Relaxed surfaces of P4Li24Zn7Mg (P3m1)

Miller indices refer to the conventional cell with roughly a = 8.6 Å, c = 8.0 Å. A slab's termination, or an adsorbate's site, needn't be the most stable one. Unless it was free, the lattice is the bulk crystal's, which may come from another functional.

A (0001) slab (24 Li, 1 Mg, 4 P and 7 Zn atoms), relaxed in RPBE with the first 16 atoms held:
36
Lattice="8.7763 0 0 -4.3882 7.6005 0 0 0 22.3608" pbc="T T F"
Li 0 2.535 9.622
Li -2.193 6.333 9.622
Li 2.193 6.333 9.622
Li 4.388 2.534 9.697
Li 0 5.067 10.294
Li 2.182 1.26 10.393
Li 6.594 1.26 10.393
Li 4.388 5.08 10.393
Li 0 0 11.354
Li 4.388 0.027 11.409
Li 2.217 3.787 11.409
Li 6.559 3.787 11.409
Zn 0 2.431 12.48
Zn -2.283 6.385 12.48
Zn 2.283 6.385 12.48
Zn 4.388 2.534 12.587
Li 4.388 2.534 7.487
Li 0 5.067 7.817
Li 1.99 1.149 7.945
Li 6.786 1.149 7.945
Li 4.388 5.303 7.945
P 4.388 0.088 8.84
P 2.27 3.756 8.84
P 6.506 3.756 8.84
P 0 0 8.978
Zn 2.185 1.261 13.102
Zn 6.592 1.261 13.102
Zn 4.388 5.078 13.102
Mg 0 5.067 13.401
Li 0 0 13.881
Li 4.388 0.433 14.252
Li 2.569 3.584 14.252
Li 6.207 3.584 14.252
Li 0 2.425 15.132
Li -2.288 6.388 15.132
Li 2.288 6.388 15.132

A (0001) slab with N added as an adsorbate (24 Li, 1 Mg, 1 N, 4 P and 7 Zn atoms), relaxed in RPBE with the first 21 atoms held:
37
Lattice="8.7763 0 0 -4.3882 7.6005 0 0 0 22.3608" pbc="T T F"
Li 4.388 2.534 6.237
Li 0 5.067 6.567
Li 1.99 1.149 6.695
Li 6.786 1.149 6.695
Li 4.388 5.303 6.695
P 4.388 0.088 7.59
P 2.27 3.756 7.59
P 6.506 3.756 7.59
P 0 0 7.728
Li 0 2.535 8.372
Li 4.388 2.534 8.447
Li -2.193 6.333 8.372
Li 2.193 6.333 8.372
Li 0 5.067 9.044
Li 2.182 1.26 9.143
Li 6.594 1.26 9.143
Li 4.388 5.08 9.143
Li 0 0 10.104
Li 4.388 0.027 10.159
Li 2.217 3.787 10.159
Li 6.559 3.787 10.159
Zn -2.319 6.406 11.277
Zn 0.004 2.376 11.367
Zn 4.417 2.517 11.431
Zn 2.332 6.409 11.367
Zn 2.187 1.238 11.937
Zn 6.575 1.271 11.943
Zn 4.41 5.087 11.937
Mg 0.033 5.048 11.964
Li 8.73 0.027 13.025
Li 4.348 0.089 13.053
Li 2.601 3.566 13.07
Li 6.485 3.79 13.053
N -0.265 5.22 13.968
Li -1.884 6.155 14.143
Li -0.008 3.359 14.255
Li 1.475 5.928 14.255

A (0001) slab with N added as an adsorbate (24 Li, 1 Mg, 1 N, 4 P and 7 Zn atoms), relaxed in RPBE with the first 21 atoms held:
37
Lattice="8.7763 0 0 -4.3882 7.6005 0 0 0 22.3608" pbc="T T F"
Li 4.388 2.534 6.237
Li 0 5.067 6.567
Li 1.99 1.149 6.695
Li 6.786 1.149 6.695
Li 4.388 5.303 6.695
P 4.388 0.088 7.59
P 2.27 3.756 7.59
P 6.506 3.756 7.59
P 0 0 7.728
Li 0 2.535 8.372
Li 4.388 2.534 8.447
Li -2.193 6.333 8.372
Li 2.193 6.333 8.372
Li 0 5.067 9.044
Li 2.182 1.26 9.143
Li 6.594 1.26 9.143
Li 4.388 5.08 9.143
Li 0 0 10.104
Li 4.388 0.027 10.159
Li 2.217 3.787 10.159
Li 6.559 3.787 10.159
Zn -0.127 2.38 11.24
Zn 2.264 6.52 11.24
Zn 4.343 2.559 11.42
Zn -2.258 6.371 11.55
Zn 2.105 1.336 11.821
Zn 4.283 5.109 11.821
Zn 6.554 1.283 12.136
Mg 0.093 5.014 12.154
Li -4.289 7.543 13.002
Li 4.189 0.384 13.057
Li 6.15 3.781 13.057
Li 2.384 3.691 13.346
Li 0.087 2.844 14.047
Li 1.969 6.104 14.047
N 0.742 4.639 14.062
Li -0.751 5.5 14.767
